Relaxed structures from a DFT study of O at the coincidence interface of Mo(110) with N-terminated WC-type TaN(0001)

They can include metastable forms and reference structures, such as a clean host or a free molecule. Learned potentials proposed many of the starting structures, and made any amorphous part.

A periodic cell (Mo89N56OTa42), relaxed in r2SCAN with the first 43 atoms held:
188
Lattice="0 7.7175 0 -13.6428 0 0 0.6107 1.8029 22.695" pbc="T T T"
Ta -2.503 2.002 19.205
Ta -5.38 2.527 19.199
Ta -0.578 4.255 19.222
Ta -3.467 4.739 19.202
Ta -6.343 5.292 19.223
Ta -1.54 6.986 19.209
Ta -4.421 7.488 19.194
Ta -7.311 8.058 19.226
Ta 0.396 9.234 19.241
Ta -8.296 3.112 19.259
Ta -11.268 3.704 19.316
Ta -9.288 5.874 19.284
Ta -12.262 6.477 19.276
Ta -10.272 8.638 19.3
N -6.949 1.996 20.497
N -7.91 4.771 20.52
N -5.987 6.945 20.514
N -8.869 7.511 20.513
N -9.873 2.564 20.58
N -13.005 3.226 20.629
N -2.207 3.646 20.614
N -5.044 4.138 20.58
N -0.305 5.943 20.621
N -3.147 6.373 20.606
N -12.034 8.201 20.637
N -1.248 8.647 20.626
N -4.09 9.1 20.596
N -10.993 5.407 20.696
Mo -2.553 1.939 22.058
Mo -5.4 2.187 22.071
Mo -0.736 4.326 22.074
Mo -3.5 4.634 22.053
Mo -12.505 6.724 22.143
Mo -1.613 6.983 22.061
Mo -4.436 7.294 22.051
Mo 0.211 9.377 22.099
Mo -10.798 1.793 22.237
Mo -8.129 2.03 22.219
Mo -9.119 4.539 22.16
Mo -6.352 4.677 22.176
Mo -9.86 7.12 22.222
Mo -7.203 7.239 22.205
Mo -11.783 4.179 22.285
Mo -2.383 1.415 1.625
Mo -7.861 1.493 1.621
Mo -5.1 1.494 1.608
Mo -3.281 4.022 1.606
Mo -6.017 4.069 1.603
Mo -1.464 6.52 1.635
Mo -6.924 6.643 1.622
Mo -4.192 6.621 1.598
Mo -11.5 3.939 1.742
Mo -0.565 3.92 1.673
Mo -8.787 4.037 1.653
Mo -12.421 6.481 1.732
Mo -9.683 6.59 1.734
Mo -13.326 1.328 1.753
Mo -10.593 1.408 1.759
Mo -4.217 2.774 3.849
Mo -9.663 2.718 3.931
Mo -6.944 2.772 3.877
Mo -1.505 2.751 3.898
Mo -13.326 5.296 3.932
Mo -10.574 5.286 3.943
Mo -7.844 5.323 3.89
Mo -2.409 5.331 3.878
Mo -5.125 5.352 3.858
Mo -8.749 7.879 3.918
Mo -6.035 7.927 3.86
Mo -3.311 7.908 3.864
Mo -0.596 7.88 3.92
Mo -12.42 2.718 3.954
Mo -11.493 7.856 3.957
Mo -7.854 1.444 6.126
Mo -13.339 1.472 6.148
Mo -5.128 1.464 6.07
Mo -2.406 1.491 6.097
Mo -11.505 4.023 6.15
Mo -8.76 4.014 6.148
Mo -6.03 4.021 6.062
Mo -3.303 4.06 6.082
Mo -0.603 4.063 6.141
Mo -12.431 6.616 6.14
Mo -9.676 6.588 6.142
Mo -6.946 6.588 6.1
Mo -4.218 6.627 6.081
Mo -1.505 6.634 6.123
Mo -10.591 1.446 6.15
Mo -4.196 2.837 8.281
Mo -10.645 5.319 8.348
Mo -7.798 5.257 8.297
Mo -5.108 5.35 8.269
Mo -8.776 7.816 8.336
Mo -6.032 7.872 8.333
Mo -3.297 8.021 8.329
Mo -9.7 2.649 8.404
Mo -12.435 2.744 8.369
Mo -6.923 2.671 8.356
Mo -1.496 2.863 8.386
Mo -13.311 5.357 8.403
Mo -2.41 5.455 8.373
Mo -11.49 7.86 8.393
Mo -0.573 7.962 8.4
O -9.651 4.262 9.872
Mo -13.172 1.423 10.642
Mo -2.414 1.801 10.61
Mo -5.274 2.485 10.642
Mo -8.124 3.074 10.649
Mo -11.425 3.66 10.634
Mo -0.514 4.117 10.627
Mo -3.422 4.539 10.624
Mo -6.296 5.338 10.643
Mo -9.238 6.161 10.596
Mo -12.214 6.475 10.639
Mo -1.454 6.808 10.61
Mo -4.352 7.352 10.634
Mo -10.259 1.009 10.668
Mo -7.287 8.117 10.653
N -4.074 1.367 12.023
N -2.126 3.574 12.039
N -5.075 4.168 12.036
N -3.099 6.32 12.028
N -7.006 2.014 12.082
N -9.973 2.583 12.104
N -12.88 3.097 12.074
N -7.98 4.804 12.053
N -10.942 5.378 12.072
N -0.187 5.833 12.062
N -6.06 6.963 12.055
N -8.978 7.597 12.084
N -11.884 8.096 12.069
N -1.147 8.554 12.053
Ta -13.195 1.443 13.478
Ta -2.467 1.956 13.451
Ta -5.391 2.527 13.461
Ta -8.331 3.127 13.469
Ta -11.249 3.681 13.478
Ta -0.528 4.188 13.47
Ta -3.447 4.713 13.45
Ta -6.378 5.302 13.461
Ta -9.303 5.882 13.46
Ta -12.221 6.421 13.477
Ta -1.496 6.926 13.456
Ta -4.42 7.474 13.452
Ta -7.348 8.075 13.478
Ta -10.278 8.646 13.494
N -4.096 1.426 14.889
N -7.028 2.006 14.909
N -9.954 2.576 14.933
N -12.866 3.11 14.923
N -2.148 3.634 14.894
N -5.075 4.19 14.893
N -8.007 4.767 14.912
N -10.922 5.325 14.928
N -0.198 5.856 14.912
N -3.122 6.387 14.888
N -6.05 6.953 14.9
N -8.98 7.526 14.924
N -11.896 8.077 14.932
N -1.172 8.603 14.902
Ta -2.478 1.991 16.329
Ta -5.403 2.54 16.331
Ta -0.529 4.212 16.349
Ta -3.453 4.743 16.326
Ta -6.38 5.3 16.341
Ta -1.504 6.959 16.336
Ta -4.427 7.497 16.325
Ta -13.198 1.463 16.363
Ta -8.33 3.11 16.364
Ta -11.252 3.673 16.389
Ta -9.305 5.87 16.374
Ta -12.224 6.427 16.376
Ta -7.355 8.063 16.352
Ta -10.279 8.631 16.387
N -4.098 1.433 17.749
N -7.022 1.999 17.767
N -9.957 2.57 17.825
N -12.881 3.14 17.807
N -2.161 3.654 17.763
N -5.071 4.191 17.756
N -8.001 4.762 17.786
N -10.937 5.332 17.836
N -0.214 5.886 17.788
N -3.129 6.398 17.752
N -6.042 6.948 17.757
N -8.981 7.519 17.801
N -11.911 8.097 17.819
N -1.188 8.629 17.773

A periodic cell (Mo89N56OTa42), relaxed in r2SCAN with the first 43 atoms held:
188
Lattice="0 7.7175 0 -13.6428 0 0 0.6107 1.8029 22.695" pbc="T T T"
Ta -2.503 2.002 19.205
Ta -5.38 2.527 19.199
Ta -0.578 4.255 19.222
Ta -3.467 4.739 19.202
Ta -6.343 5.292 19.223
Ta -1.54 6.986 19.209
Ta -4.421 7.488 19.194
Ta -7.311 8.058 19.226
Ta 0.396 9.234 19.241
Ta -8.296 3.112 19.259
Ta -11.268 3.704 19.316
Ta -9.288 5.874 19.284
Ta -12.262 6.477 19.276
Ta -10.272 8.638 19.3
N -6.949 1.996 20.497
N -7.91 4.771 20.52
N -5.987 6.945 20.514
N -8.869 7.511 20.513
N -9.873 2.564 20.58
N -13.005 3.226 20.629
N -2.207 3.646 20.614
N -5.044 4.138 20.58
N -0.305 5.943 20.621
N -3.147 6.373 20.606
N -12.034 8.201 20.637
N -1.248 8.647 20.626
N -4.09 9.1 20.596
N -10.993 5.407 20.696
Mo -2.553 1.939 22.058
Mo -5.4 2.187 22.071
Mo -0.736 4.326 22.074
Mo -3.5 4.634 22.053
Mo -12.505 6.724 22.143
Mo -1.613 6.983 22.061
Mo -4.436 7.294 22.051
Mo 0.211 9.377 22.099
Mo -10.798 1.793 22.237
Mo -8.129 2.03 22.219
Mo -9.119 4.539 22.16
Mo -6.352 4.677 22.176
Mo -9.86 7.12 22.222
Mo -7.203 7.239 22.205
Mo -11.783 4.179 22.285
Mo -2.387 1.422 1.625
Mo -7.864 1.497 1.622
Mo -5.104 1.501 1.606
Mo -3.287 4.029 1.605
Mo -6.021 4.074 1.604
Mo -1.473 6.528 1.634
Mo -6.93 6.648 1.624
Mo -4.198 6.628 1.598
Mo -11.504 3.947 1.743
Mo -0.568 3.928 1.674
Mo -8.792 4.041 1.654
Mo -12.425 6.487 1.73
Mo -9.687 6.595 1.733
Mo -13.333 1.335 1.753
Mo -10.597 1.412 1.757
Mo -9.667 2.731 3.928
Mo -6.952 2.783 3.873
Mo -4.229 2.786 3.85
Mo -1.518 2.765 3.898
Mo -13.337 5.306 3.927
Mo -10.585 5.298 3.942
Mo -7.855 5.334 3.896
Mo -2.418 5.341 3.875
Mo -5.132 5.363 3.856
Mo -8.76 7.89 3.92
Mo -6.044 7.937 3.862
Mo -3.323 7.923 3.865
Mo -0.606 7.891 3.919
Mo -12.424 2.729 3.951
Mo -11.502 7.868 3.958
Mo -13.361 1.506 6.128
Mo -10.605 1.468 6.146
Mo -7.864 1.45 6.128
Mo -5.143 1.486 6.077
Mo -2.424 1.508 6.099
Mo -8.776 4.031 6.141
Mo -6.049 4.038 6.07
Mo -3.319 4.077 6.084
Mo -0.618 4.075 6.136
Mo -12.436 6.626 6.145
Mo -6.949 6.602 6.087
Mo -4.225 6.638 6.076
Mo -1.522 6.658 6.121
Mo -11.516 4.048 6.155
Mo -9.686 6.605 6.15
Mo -9.697 2.702 8.342
Mo -4.213 2.866 8.292
Mo -7.865 5.235 8.349
Mo -5.121 5.374 8.279
Mo -8.735 7.833 8.32
Mo -6.045 7.88 8.305
Mo -11.595 7.961 8.334
Mo -3.332 8.045 8.339
Mo -6.959 2.702 8.363
Mo -12.413 2.776 8.401
Mo -1.501 2.873 8.388
Mo -10.629 5.281 8.411
Mo -13.357 5.377 8.37
Mo -2.42 5.472 8.369
Mo -0.604 7.994 8.395
O -10.583 6.974 9.864
Mo -10.197 1.161 10.596
Mo -13.177 1.46 10.632
Mo -2.419 1.791 10.602
Mo -5.308 2.457 10.639
Mo -0.486 4.125 10.632
Mo -3.382 4.534 10.619
Mo -12.375 6.37 10.629
Mo -1.477 6.811 10.617
Mo -4.38 7.316 10.637
Mo -8.261 3.156 10.665
Mo -11.214 3.726 10.66
Mo -6.252 5.3 10.651
Mo -9.067 5.811 10.65
Mo -7.283 8.12 10.657
N -4.078 1.355 12.02
N -2.113 3.566 12.041
N -5.057 4.143 12.035
N -3.095 6.31 12.03
N -7.029 2.013 12.072
N -9.934 2.616 12.076
N -12.845 3.102 12.064
N -7.962 4.767 12.099
N -10.925 5.317 12.093
N -0.197 5.819 12.063
N -6.05 6.948 12.056
N -8.937 7.555 12.058
N -11.9 8.107 12.067
N -1.152 8.557 12.052
Ta -2.466 1.948 13.448
Ta -13.186 1.438 13.467
Ta -5.39 2.516 13.458
Ta -8.314 3.111 13.49
Ta -11.241 3.669 13.49
Ta -0.517 4.176 13.467
Ta -3.436 4.702 13.45
Ta -6.36 5.289 13.474
Ta -9.295 5.875 13.475
Ta -12.211 6.417 13.469
Ta -1.493 6.923 13.459
Ta -4.415 7.466 13.454
Ta -7.346 8.062 13.473
Ta -10.267 8.626 13.462
N -4.093 1.42 14.888
N -7.02 1.993 14.913
N -9.947 2.559 14.931
N -12.861 3.104 14.923
N -2.141 3.628 14.894
N -5.067 4.18 14.896
N -7.998 4.761 14.924
N -10.919 5.321 14.931
N -0.19 5.852 14.91
N -3.117 6.38 14.889
N -6.045 6.946 14.903
N -8.977 7.52 14.921
N -11.887 8.07 14.92
N -1.167 8.598 14.899
Ta -2.474 1.987 16.328
Ta -5.398 2.534 16.332
Ta -0.524 4.208 16.348
Ta -3.448 4.738 16.327
Ta -6.375 5.295 16.346
Ta -1.499 6.956 16.336
Ta -4.423 7.493 16.325
Ta -13.194 1.458 16.359
Ta -8.327 3.103 16.37
Ta -11.248 3.667 16.391
Ta -9.301 5.865 16.377
Ta -12.221 6.423 16.373
Ta -7.351 8.057 16.352
Ta -10.275 8.626 16.379
N -4.095 1.431 17.75
N -7.019 1.995 17.768
N -9.956 2.565 17.825
N -12.879 3.137 17.807
N -2.158 3.651 17.762
N -5.068 4.187 17.757
N -7.999 4.759 17.789
N -10.936 5.33 17.836
N -0.211 5.884 17.788
N -3.126 6.396 17.753
N -6.04 6.946 17.758
N -8.98 7.517 17.8
N -11.908 8.095 17.816
N -1.185 8.627 17.772

A periodic cell (Mo88N56OTa42), relaxed in r2SCAN with the first 43 atoms held:
187
Lattice="0 7.7175 0 -13.6428 0 0 0.6107 1.8029 22.695" pbc="T T T"
Ta -2.503 2.002 19.205
Ta -5.38 2.527 19.199
Ta -0.578 4.255 19.222
Ta -3.467 4.739 19.202
Ta -6.343 5.292 19.223
Ta -1.54 6.986 19.209
Ta -4.421 7.488 19.194
Ta -7.311 8.058 19.226
Ta 0.396 9.234 19.241
Ta -8.296 3.112 19.259
Ta -11.268 3.704 19.316
Ta -9.288 5.874 19.284
Ta -12.262 6.477 19.276
Ta -10.272 8.638 19.3
N -6.949 1.996 20.497
N -7.91 4.771 20.52
N -5.987 6.945 20.514
N -8.869 7.511 20.513
N -9.873 2.564 20.58
N -13.005 3.226 20.629
N -2.207 3.646 20.614
N -5.044 4.138 20.58
N -0.305 5.943 20.621
N -3.147 6.373 20.606
N -12.034 8.201 20.637
N -1.248 8.647 20.626
N -4.09 9.1 20.596
N -10.993 5.407 20.696
Mo -2.553 1.939 22.058
Mo -5.4 2.187 22.071
Mo -0.736 4.326 22.074
Mo -3.5 4.634 22.053
Mo -12.505 6.724 22.143
Mo -1.613 6.983 22.061
Mo -4.436 7.294 22.051
Mo 0.211 9.377 22.099
Mo -10.798 1.793 22.237
Mo -8.129 2.03 22.219
Mo -9.119 4.539 22.16
Mo -6.352 4.677 22.176
Mo -9.86 7.12 22.222
Mo -7.203 7.239 22.205
Mo -11.783 4.179 22.285
Mo -2.367 1.384 1.633
Mo -7.845 1.467 1.631
Mo -5.086 1.466 1.616
Mo -6.002 4.041 1.615
Mo -3.268 3.99 1.611
Mo -1.449 6.487 1.643
Mo -6.91 6.616 1.631
Mo -4.178 6.592 1.607
Mo -11.484 3.909 1.749
Mo -0.549 3.888 1.688
Mo -8.773 4.01 1.662
Mo -12.407 6.452 1.736
Mo -9.669 6.561 1.742
Mo -13.311 1.295 1.759
Mo -10.58 1.374 1.763
Mo -6.914 2.708 3.896
Mo -4.197 2.711 3.871
Mo -1.482 2.696 3.914
Mo -13.297 5.237 3.941
Mo -7.818 5.256 3.904
Mo -5.096 5.285 3.869
Mo -2.386 5.268 3.889
Mo -8.728 7.819 3.934
Mo -3.289 7.848 3.88
Mo -0.57 7.824 3.933
Mo -6.009 7.862 3.879
Mo -12.388 2.662 3.97
Mo -9.634 2.656 3.952
Mo -10.549 5.23 3.958
Mo -11.468 7.801 3.975
Mo -5.097 1.379 6.124
Mo -2.38 1.408 6.122
Mo -6.006 3.915 6.107
Mo -3.293 3.953 6.128
Mo -6.916 6.481 6.104
Mo -4.194 6.527 6.093
Mo -1.46 6.537 6.119
Mo -7.789 1.336 6.166
Mo -13.294 1.396 6.171
Mo -10.548 1.356 6.17
Mo -11.47 3.941 6.177
Mo -8.721 3.912 6.154
Mo -0.564 3.974 6.153
Mo -12.384 6.525 6.173
Mo -9.642 6.491 6.151
Mo -5.062 5.182 8.317
Mo -3.187 7.865 8.289
Mo -9.616 2.539 8.374
Mo -4.2 2.621 8.427
Mo -12.343 2.656 8.42
Mo -1.465 2.769 8.388
Mo -10.509 5.138 8.398
Mo -7.801 5.085 8.352
Mo -13.258 5.274 8.421
Mo -2.347 5.326 8.352
Mo -5.98 7.632 8.369
Mo -8.73 7.671 8.36
Mo -11.427 7.753 8.413
Mo -0.522 7.888 8.411
Mo -6.921 2.563 8.461
O -5.767 1.349 9.836
Mo -13.18 1.415 10.633
Mo -2.388 1.868 10.646
Mo -0.492 4.108 10.625
Mo -3.414 4.631 10.602
Mo -6.343 5.469 10.644
Mo -12.206 6.448 10.641
Mo -1.49 6.782 10.615
Mo -4.311 7.594 10.621
Mo -10.291 1.037 10.664
Mo -8.443 3.338 10.657
Mo -11.256 3.741 10.654
Mo -9.325 6.047 10.654
Mo -7.492 8.292 10.653
N -2.145 3.611 12.017
N -5.119 4.348 12.045
N -3.142 6.41 11.985
N -4.049 1.426 12.077
N -7.181 2.113 12.111
N -9.999 2.651 12.093
N -12.871 3.116 12.072
N -8.049 4.891 12.062
N -10.939 5.387 12.079
N -0.197 5.844 12.052
N -6.118 7.06 12.067
N -9.02 7.638 12.072
N -11.906 8.109 12.074
N -1.15 8.584 12.062
Ta -5.435 2.606 13.312
Ta -2.493 1.992 13.444
Ta -3.487 4.775 13.419
Ta -6.399 5.379 13.445
Ta -1.515 6.956 13.449
Ta -4.443 7.554 13.435
Ta -13.211 1.469 13.478
Ta -8.371 3.181 13.482
Ta -11.278 3.708 13.496
Ta -0.546 4.213 13.462
Ta -9.332 5.937 13.489
Ta -12.24 6.446 13.483
Ta -7.392 8.152 13.465
Ta -10.311 8.681 13.5
N -4.122 1.476 14.866
N -7.05 2.055 14.896
N -9.979 2.603 14.946
N -12.887 3.132 14.927
N -2.168 3.668 14.888
N -5.098 4.229 14.858
N -8.027 4.815 14.927
N -10.945 5.353 14.942
N -0.216 5.878 14.91
N -3.143 6.426 14.876
N -6.073 7.005 14.899
N -9.003 7.568 14.936
N -11.917 8.098 14.937
N -1.189 8.628 14.9
Ta -2.495 2.016 16.32
Ta -5.417 2.572 16.293
Ta -0.547 4.23 16.346
Ta -3.469 4.768 16.31
Ta -6.392 5.331 16.331
Ta -1.52 6.979 16.332
Ta -4.442 7.528 16.311
Ta -7.366 8.095 16.346
Ta 0.428 1.479 16.363
Ta -8.342 3.138 16.366
Ta -11.266 3.692 16.396
Ta -9.317 5.896 16.383
Ta -12.24 6.445 16.38
Ta -10.293 8.654 16.392
N -4.109 1.45 17.743
N -5.078 4.201 17.748
N -3.138 6.411 17.749
N -7.024 2.016 17.763
N -9.965 2.583 17.831
N -12.892 3.149 17.809
N -2.17 3.666 17.761
N -8.006 4.778 17.791
N -10.945 5.344 17.841
N -0.223 5.895 17.789
N -6.048 6.964 17.756
N -8.987 7.536 17.806
N -11.919 8.108 17.822
N -1.197 8.639 17.773

A slab (Mo89N56OTa42), relaxed in r2SCAN with the first 43 atoms held:
188
Lattice="0 7.7175 0 -13.6428 0 0 0 0 34.03" pbc="T T F"
Ta -7.311 0.34 13.397
Ta -13.247 1.516 13.412
Ta -2.503 2.002 13.376
Ta -5.38 2.527 13.371
Ta -8.296 3.112 13.43
Ta -0.578 4.255 13.393
Ta -3.467 4.739 13.373
Ta -6.343 5.292 13.394
Ta -12.262 6.477 13.447
Ta -1.54 6.986 13.381
Ta -4.421 7.488 13.366
Ta -10.272 0.92 13.471
Ta -11.268 3.704 13.487
Ta -9.288 5.874 13.455
N -6.949 1.996 14.668
N -7.91 4.771 14.691
N -5.987 6.945 14.685
N -8.869 7.511 14.684
N -12.034 0.483 14.808
N -1.248 0.929 14.797
N -4.09 1.382 14.767
N -9.873 2.564 14.752
N -13.005 3.226 14.801
N -2.207 3.646 14.785
N -5.044 4.138 14.751
N -0.305 5.943 14.792
N -3.147 6.373 14.777
N -10.993 5.407 14.867
Mo -2.553 1.939 16.229
Mo -5.4 2.187 16.242
Mo -0.736 4.326 16.245
Mo -3.5 4.634 16.224
Mo -1.613 6.983 16.233
Mo -4.436 7.294 16.222
Mo -13.432 1.659 16.27
Mo -9.119 4.539 16.331
Mo -6.352 4.677 16.347
Mo -12.505 6.724 16.314
Mo -10.798 1.793 16.408
Mo -8.129 2.03 16.39
Mo -9.86 7.12 16.394
Mo -7.203 7.239 16.376
Mo -11.783 4.179 16.456
N -1.128 0.949 6.517
N -4.052 1.506 6.497
N -6.979 2.056 6.526
N -12.823 3.147 6.546
N -2.102 3.708 6.506
N -5.028 4.263 6.503
N -7.954 4.809 6.542
N -0.154 5.907 6.531
N -3.077 6.466 6.499
N -6.004 7.019 6.512
N -11.85 0.388 6.557
N -9.902 2.596 6.564
N -10.876 5.349 6.565
N -8.928 7.561 6.554
Ta -2.456 2.037 7.529
Ta -5.387 2.59 7.528
Ta -3.432 4.795 7.523
Ta -6.365 5.344 7.542
Ta -1.482 6.996 7.541
Ta -4.409 7.552 7.521
Ta -7.343 0.38 7.556
Ta -10.27 0.921 7.597
Ta -13.18 1.476 7.572
Ta -8.32 3.133 7.576
Ta -11.24 3.676 7.599
Ta -0.508 4.236 7.556
Ta -9.296 5.885 7.591
Ta -12.21 6.433 7.587
N -1.174 0.915 9.124
N -4.11 1.458 9.103
N -7.051 2.009 9.132
N -2.151 3.668 9.113
N -5.092 4.213 9.109
N -8.026 4.767 9.15
N -0.198 5.879 9.139
N -3.13 6.421 9.105
N -6.072 6.968 9.118
N -11.9 0.366 9.166
N -9.968 2.568 9.173
N -12.867 3.125 9.156
N -10.935 5.325 9.175
N -9 7.525 9.162
Ta -7.361 0.352 10.521
Ta -13.203 1.473 10.535
Ta -2.483 2.011 10.493
Ta -5.409 2.554 10.493
Ta -8.336 3.112 10.542
Ta -0.534 4.226 10.519
Ta -3.459 4.762 10.489
Ta -6.385 5.311 10.509
Ta -1.508 6.977 10.504
Ta -4.433 7.515 10.486
Ta -10.284 0.916 10.566
Ta -11.256 3.676 10.572
Ta -9.31 5.872 10.559
Ta -12.229 6.434 10.555
N -4.101 1.441 11.929
N -2.164 3.663 11.944
N -5.073 4.197 11.937
N -3.132 6.407 11.933
N -6.044 6.954 11.939
N -11.914 0.385 12.007
N -1.191 0.92 11.955
N -7.022 2.002 11.95
N -9.959 2.572 12.016
N -12.885 3.145 11.994
N -8.001 4.765 11.974
N -10.94 5.336 12.027
N -0.218 5.893 11.973
N -8.982 7.523 11.99
Mo -0.848 0.583 18.503
Mo -6.307 0.71 18.497
Mo -3.577 0.688 18.474
Mo -1.767 3.199 18.492
Mo -7.241 3.279 18.494
Mo -4.483 3.279 18.484
Mo -13.587 5.704 18.541
Mo -8.166 5.825 18.526
Mo -2.666 5.806 18.475
Mo -5.4 5.856 18.478
Mo -11.802 0.551 18.595
Mo -9.064 0.656 18.604
Mo -12.71 3.112 18.619
Mo -9.973 3.191 18.625
Mo -10.88 5.727 18.61
Mo -2.694 1.944 20.738
Mo -5.418 1.98 20.735
Mo -3.606 4.537 20.73
Mo -4.502 7.116 20.732
Mo -1.787 7.083 20.737
Mo -13.615 1.92 20.773
Mo -10.867 1.911 20.817
Mo -8.126 1.945 20.793
Mo -11.791 4.486 20.811
Mo -9.037 4.496 20.79
Mo -6.322 4.545 20.755
Mo -0.89 4.506 20.764
Mo -12.706 7.059 20.784
Mo -9.952 7.064 20.8
Mo -7.223 7.099 20.769
Mo -11.791 0.638 23.011
Mo -6.323 0.644 22.989
Mo -0.89 0.644 22.984
Mo -9.045 0.656 23.018
Mo -3.615 0.65 22.967
Mo -12.707 3.213 23.003
Mo -9.959 3.215 23.021
Mo -7.228 3.218 23.014
Mo -4.511 3.225 22.966
Mo -1.795 3.215 22.968
Mo -13.62 5.785 22.985
Mo -10.871 5.786 23.008
Mo -8.137 5.792 23.015
Mo -5.43 5.786 22.978
Mo -2.708 5.792 22.982
Mo -13.613 1.934 25.233
Mo -5.439 1.949 25.232
Mo -2.712 1.938 25.227
Mo -11.789 4.51 25.224
Mo -3.602 4.52 25.194
Mo -0.885 4.498 25.231
Mo -12.711 7.071 25.231
Mo -9.966 7.077 25.239
Mo -7.247 7.069 25.214
Mo -4.527 7.086 25.239
Mo -1.789 7.084 25.212
Mo -10.879 1.929 25.252
Mo -8.13 1.922 25.263
Mo -9.027 4.479 25.255
Mo -6.31 4.499 25.252
Mo -9.046 0.584 27.33
Mo -10.061 3.219 27.342
Mo -1.84 3.222 27.337
Mo -13.618 5.755 27.348
Mo -8.135 5.842 27.314
Mo -5.408 5.836 27.302
Mo -2.698 5.806 27.343
Mo -11.826 0.605 27.359
Mo -3.578 0.62 27.384
Mo -6.356 0.669 27.409
Mo -0.893 0.666 27.355
Mo -12.656 3.202 27.365
Mo -4.475 3.231 27.417
Mo -10.887 5.786 27.351
O -5.033 1.658 28.523
